Relaxed structures from a DFT study of one Pt atom on free-standing monolayer h-BN with a four-atom hole (one N and its three neighbours) whose 6 rim atoms each carry one H

They can include metastable forms and reference structures, such as a clean host or a free molecule. Learned potentials proposed many of the starting structures, and made any amorphous part.

A slab (B33H6N35Pt), relaxed in r2SCAN+rVV10:
75
Lattice="14.9964 0 0 -7.4982 12.9873 0 0 0 14" pbc="T T F"
H 1.28 1.34 5.613
N 1.277 2.323 5.828
H 13.701 1.244 6.152
B 2.529 2.927 6.197
B 0.071 2.937 6.305
N 3.752 2.173 6.413
N 0.015 4.372 6.42
N 2.522 4.36 6.389
B 1.269 5.081 6.431
N -1.205 2.19 6.512
B 5.007 2.893 6.536
N 1.261 6.512 6.544
N 5.011 0.005 6.604
B 3.76 0.735 6.624
B 6.258 0.726 6.615
N 6.258 2.171 6.627
N 5.015 4.338 6.589
B -1.234 5.059 6.613
B 3.767 5.065 6.552
B 0.006 7.222 6.612
B 2.509 7.221 6.646
N 7.506 0.002 6.669
B 7.509 2.888 6.74
N -1.243 6.497 6.655
N 3.761 6.501 6.67
N 0.002 8.661 6.654
N 2.498 8.655 6.745
B -1.246 9.381 6.69
B 1.25 9.379 6.705
N -1.241 10.824 6.67
N 1.247 10.82 6.735
B -2.485 11.548 6.69
B 0.005 11.546 6.68
B 8.751 0.719 6.787
N 8.761 2.163 6.815
B 12.501 2.89 6.819
N -2.482 4.326 6.753
N 7.511 4.33 6.791
B 11.261 5.049 6.838
B 6.26 5.055 6.751
N -3.738 6.49 6.848
B -2.491 7.214 6.759
B 5.003 7.213 6.847
N -2.492 8.654 6.754
B -3.74 9.375 6.832
N -3.72 10.815 6.791
H 7.96 11.314 6.838
B 10.016 2.876 6.887
N 10.014 4.322 6.871
B 8.759 5.051 6.869
N 6.256 6.494 6.883
N 8.755 6.495 6.94
B 10.008 7.214 6.929
B 3.735 9.362 6.946
N -6.177 10.804 6.948
B -4.958 11.54 6.881
B 2.485 11.533 6.904
N -4.928 12.968 6.884
N 2.488 12.978 6.925
N 11.276 2.145 6.972
B 7.501 7.222 7.003
N 4.986 8.642 7.018
N -4.99 8.654 6.957
B 8.753 9.379 7.04
N 3.709 10.794 7.066
H 1.73 0.472 7.155
B 11.224 0.696 7.164
N 7.493 8.664 7.173
B 6.213 9.344 7.329
B 4.896 11.483 7.495
N 4.854 12.908 7.575
N 6.074 10.708 7.764
H 13.165 0.414 7.968
H 6.853 11.167 8.208
Pt -0.513 2.067 8.387

A slab (B33H6N35Pt), relaxed in r2SCAN+rVV10:
75
Lattice="14.9964 0 0 -7.4982 12.9873 0 0 0 14" pbc="T T F"
H 1.264 1.341 5.254
H 13.718 1.271 5.591
N 1.256 2.301 5.556
N -1.257 2.257 5.799
B -0.002 2.949 5.777
B 2.513 2.918 5.881
N 3.75 2.172 6.05
N 0.003 4.363 6.047
N 2.512 4.351 6.06
B 1.258 5.07 6.097
N 5.017 0.003 6.226
N 7.511 0.002 6.239
B 6.263 0.725 6.206
N 6.258 2.17 6.213
B 5.005 2.892 6.151
B 12.503 2.891 6.162
N 5.01 4.336 6.215
B -1.247 5.063 6.198
B 3.759 5.059 6.2
N 1.256 6.505 6.212
B 3.772 0.737 6.253
B 8.758 0.721 6.325
N 8.761 2.165 6.348
B 7.509 2.888 6.306
N -2.493 4.335 6.261
N -1.246 6.501 6.288
N 3.756 6.496 6.312
B 0.004 7.22 6.261
B 2.505 7.217 6.293
N 0.003 8.66 6.29
B -1.244 9.381 6.327
B 1.252 9.38 6.318
N -1.236 10.822 6.287
N 1.252 10.821 6.317
B -2.476 11.547 6.336
B 0.01 11.546 6.267
N 11.276 2.151 6.401
B 10.018 2.879 6.382
N 7.507 4.331 6.375
N 10.009 4.326 6.402
B 11.257 5.05 6.39
B 6.256 5.052 6.363
B -2.493 7.215 6.395
N -2.492 8.656 6.411
N 2.499 8.655 6.364
N 2.499 12.984 6.445
B 8.757 5.05 6.453
N -3.741 6.491 6.466
N 6.252 6.491 6.507
B 4.999 7.21 6.475
B -3.733 9.374 6.534
B 3.737 9.367 6.54
N -3.707 10.815 6.499
H 7.956 11.279 6.463
B 2.492 11.54 6.454
N -4.914 12.98 6.531
B 11.238 0.716 6.628
N 8.752 6.492 6.578
B 10.009 7.207 6.586
N 4.985 8.642 6.628
N 3.718 10.805 6.62
B 7.497 7.212 6.653
N -4.983 8.647 6.676
B -4.912 11.565 6.703
H 1.766 0.5 6.822
N -6.189 10.822 6.776
N 7.485 8.65 6.864
B 8.76 9.339 6.874
B 6.203 9.345 6.96
B 4.909 11.505 7.027
N 4.88 12.939 7.055
N 6.074 10.729 7.332
H 13.201 0.449 7.358
H 6.818 11.144 7.893
Pt -6.019 10.956 8.746

A slab (B33H6N35Pt), relaxed in r2SCAN+rVV10:
75
Lattice="14.9964 0 0 -7.4982 12.9873 0 0 0 14" pbc="T T F"
H 13.617 1.699 5.271
N -1.367 2.641 5.645
H 1.262 1.465 5.736
B -0.109 3.007 6.336
N 1.145 2.223 6.4
B 12.492 2.993 6.472
N 11.315 2.151 6.792
B 2.456 2.862 6.792
N 3.712 2.135 6.89
B 10.034 2.874 6.924
N -2.503 4.36 6.944
N -0.024 4.355 6.866
H 8.019 11.307 6.853
B 3.762 0.681 6.989
B 6.276 0.701 7.008
B 8.791 0.714 7.044
N 6.253 2.146 6.992
N 8.779 2.153 6.987
B 4.981 2.856 6.98
B 7.51 2.868 7.017
N 2.478 4.294 6.984
N 10.009 4.315 7.019
B 1.232 5.035 7.027
B -1.255 5.076 7.011
N -6.155 10.753 7.037
N -2.465 12.964 7.016
N 4.991 4.299 7.065
N 7.503 4.309 7.082
B 3.737 5.015 7.1
B 6.248 5.024 7.145
B 8.755 5.033 7.121
B 11.253 5.051 7.104
B -4.931 11.479 7.086
B -2.456 11.521 7.122
N -4.917 12.894 7.075
N 0.044 12.977 7.054
N 10.066 0.012 7.16
B 11.311 0.759 7.171
N -1.236 6.495 7.223
N 1.258 6.473 7.198
N 3.75 6.458 7.224
B 0.017 7.207 7.24
N -3.685 10.776 7.158
N -1.203 10.81 7.184
N 1.295 10.823 7.229
B 0.041 11.535 7.152
H 1.678 0.336 7.258
N -3.738 6.481 7.273
N 6.252 6.464 7.282
N 8.754 6.472 7.253
B -2.485 7.203 7.277
B 2.508 7.191 7.251
B 5.001 7.18 7.315
B 7.504 7.196 7.332
B 10.009 7.196 7.299
N -4.976 8.632 7.316
N -2.467 8.639 7.291
N 2.521 8.64 7.309
N 0.032 8.651 7.274
B -3.717 9.347 7.255
B -1.219 9.367 7.255
B 1.28 9.373 7.274
B 8.765 9.354 7.274
B 2.541 11.548 7.267
Pt 14.444 0.95 7.41
N 5.004 8.622 7.45
N 7.506 8.643 7.447
B 3.768 9.358 7.396
N 3.778 10.818 7.406
B 6.249 9.337 7.633
N 12.549 0.043 7.741
B 5.003 11.512 7.704
N 6.154 10.739 7.973
H 6.977 11.258 8.249
H 12.612 0.33 8.729

A slab (B33H6N35Pt), relaxed in r2SCAN+rVV10:
75
Lattice="14.9964 0 0 -7.4982 12.9873 0 0 0 14" pbc="T T F"
H 1.335 1.649 5.336
N 1.328 2.601 5.684
H 13.679 1.363 6.027
B 0.094 2.962 6.437
B 2.503 2.991 6.44
N -1.165 2.18 6.611
N 3.698 2.161 6.745
B 4.976 2.884 6.913
N 0.024 4.343 6.901
N 2.51 4.368 6.879
N 6.229 2.162 7.036
B 12.544 2.847 7.017
N 4.996 4.325 7
B 1.257 5.076 6.974
B 6.221 0.724 7.111
B 3.702 0.774 7.13
B 7.497 2.875 7.115
N -2.474 4.289 7.11
N 7.5 4.316 7.148
B -1.227 5.03 7.081
B 3.749 5.061 7.05
N 4.945 0.023 7.182
B 8.734 0.707 7.223
N 11.297 2.122 7.204
N 8.753 2.15 7.176
B 10.026 2.854 7.187
N 10.012 4.301 7.189
B 6.246 5.041 7.151
B 8.754 5.031 7.216
B 11.265 5.017 7.207
N -1.253 6.474 7.208
N 1.241 6.5 7.169
N 3.742 6.491 7.229
B -0.013 7.21 7.223
H 7.961 11.347 7.165
N -0.03 12.985 7.185
N 6.242 6.479 7.31
N 8.744 6.477 7.31
N 11.25 6.464 7.28
B -2.503 7.194 7.272
B 2.488 7.21 7.251
B 4.987 7.205 7.342
B 9.997 7.19 7.334
N -2.516 8.644 7.309
N 2.47 8.645 7.348
N -0.027 8.654 7.284
B -1.274 9.377 7.297
B 1.223 9.371 7.32
N -6.198 10.794 7.289
N -1.283 10.828 7.286
N 1.212 10.814 7.319
B -0.028 11.542 7.259
B -2.525 11.556 7.301
B 7.488 7.207 7.393
N 9.988 8.638 7.38
B -3.765 9.365 7.351
B 8.731 9.36 7.408
N -3.761 10.823 7.383
B -5.01 11.528 7.415
B 2.462 11.527 7.412
N 2.474 12.971 7.357
B 11.241 0.685 7.473
Pt 0.554 0.968 7.518
N 4.97 8.634 7.505
N 7.478 8.653 7.546
B 3.714 9.354 7.481
N 2.447 0.045 7.642
N 3.686 10.787 7.56
B 6.206 9.35 7.738
B 4.901 11.49 7.876
N 4.882 12.916 7.869
H 13.277 0.385 8.041
N 6.084 10.722 8.131
H 6.874 11.241 8.483
H 2.523 0.145 8.664

A slab (B33H6N35Pt), relaxed in r2SCAN+rVV10:
75
Lattice="14.9964 0 0 -7.4982 12.9873 0 0 0 14" pbc="T T F"
H 1.275 1.295 5.825
H 13.678 1.274 5.803
N 13.677 2.276 5.913
B -0.087 2.936 6.222
N 1.204 2.214 6.254
B 12.455 2.899 6.316
N -0.03 4.368 6.326
N 12.468 4.341 6.436
B -1.281 5.069 6.401
B 6.249 0.715 6.544
B 2.501 2.899 6.526
N 2.483 4.334 6.523
B 1.228 5.06 6.451
N -1.268 6.502 6.48
N 1.237 6.495 6.513
B -0.015 7.215 6.503
N -0.008 8.653 6.532
B -1.256 9.371 6.533
N -1.244 10.812 6.521
B -2.488 11.529 6.546
B -0.001 11.538 6.548
N -2.49 12.975 6.53
N -0.001 12.981 6.546
B 3.761 0.699 6.649
B 8.743 0.716 6.62
N 3.731 2.151 6.59
N 6.237 2.159 6.601
N 8.739 2.159 6.64
N 11.247 2.15 6.6
B 4.985 2.878 6.614
B 7.488 2.881 6.643
B 9.991 2.877 6.621
N 9.981 4.324 6.62
B 3.735 5.049 6.622
B 11.226 5.051 6.575
N 11.231 6.49 6.632
B -2.516 7.21 6.561
B 2.485 7.21 6.62
N -2.505 8.645 6.566
B -3.752 9.356 6.63
B 1.239 9.374 6.602
N -3.72 10.789 6.595
N 1.242 10.815 6.609
H 7.964 11.309 6.608
N 4.982 4.322 6.656
N 7.482 4.324 6.697
B 6.233 5.045 6.724
B 8.732 5.047 6.698
N 3.734 6.488 6.67
B 9.983 7.207 6.733
N 2.484 8.649 6.676
N -6.184 10.784 6.725
B -4.955 11.5 6.708
B 2.481 11.537 6.745
N 2.487 12.981 6.721
N 6.232 6.487 6.818
N 8.729 6.491 6.773
B 4.98 7.207 6.797
N 9.99 8.644 6.756
B 3.723 9.366 6.845
B 8.737 9.365 6.84
N -4.922 12.913 6.815
B 11.23 0.718 6.858
B 7.48 7.217 6.871
N 4.971 8.642 6.922
N 3.709 10.805 6.913
N 7.476 8.662 7.008
B 6.205 9.354 7.173
H 1.782 0.357 7.3
B 4.911 11.515 7.271
N 4.887 12.951 7.269
H 13.22 0.465 7.548
N 6.084 10.738 7.555
H 6.877 11.201 7.966
Pt 0.749 2.01 8.196

A slab (B33H6N35), relaxed in r2SCAN+rVV10:
74
Lattice="14.9964 0 0 -7.4982 12.9873 0 0 0 14" pbc="T T F"
H 1.263 1.397 5.721
H 13.711 1.293 6.118
N 1.255 2.327 6.104
N -1.261 2.27 6.366
B -0.005 2.962 6.36
B 2.512 2.924 6.477
N 3.744 2.168 6.646
N 2.51 4.35 6.707
N 0.003 4.364 6.688
N 5.012 -0.001 6.828
B 3.761 0.725 6.809
B 6.259 0.722 6.844
N 6.253 2.166 6.849
B 4.999 2.887 6.78
B 12.501 2.894 6.759
B -1.247 5.062 6.847
B 1.258 5.07 6.755
H 7.958 11.279 6.833
N 7.508 -0.001 6.902
B 7.506 2.885 6.94
N -2.494 4.334 6.89
N 5.006 4.331 6.858
B 3.757 5.057 6.855
N 1.256 6.502 6.896
B 0.004 7.218 6.944
N -1.238 10.82 6.945
B -2.483 11.542 6.926
B 0.008 11.543 6.944
B 8.755 0.719 6.976
N 11.277 2.149 6.999
N 8.759 2.162 6.98
B 10.017 2.877 6.999
N 7.505 4.327 6.997
N 10.007 4.323 7.016
B 6.254 5.049 6.994
B 11.256 5.048 7.014
N -1.245 6.497 6.956
N 3.754 6.493 6.982
B -2.493 7.212 7.034
B 2.504 7.215 6.978
N -2.49 8.651 7.034
N 0.004 8.658 6.979
B -1.244 9.378 6.986
B 1.252 9.378 7.015
N -6.18 10.788 7.013
N -3.718 10.806 6.997
N 1.251 10.82 7.012
B -4.96 11.524 6.999
N -4.933 12.948 6.986
B 8.755 5.047 7.056
N -3.742 6.488 7.086
N 6.252 6.489 7.126
N 8.751 6.491 7.146
B 4.999 7.208 7.118
B 10.005 7.208 7.149
N 2.498 8.653 7.059
B -3.737 9.368 7.064
B 2.492 11.539 7.129
N 2.499 12.983 7.097
H 1.711 0.457 7.17
B 11.243 0.716 7.236
B 7.499 7.217 7.212
N -4.989 8.649 7.167
B 3.738 9.366 7.211
B 8.752 9.369 7.188
N 4.987 8.642 7.267
N 7.493 8.663 7.347
N 3.722 10.805 7.287
B 6.222 9.352 7.51
B 4.929 11.511 7.629
N 4.9 12.945 7.633
H 13.23 0.466 7.889
N 6.107 10.737 7.889
H 6.915 11.193 8.279
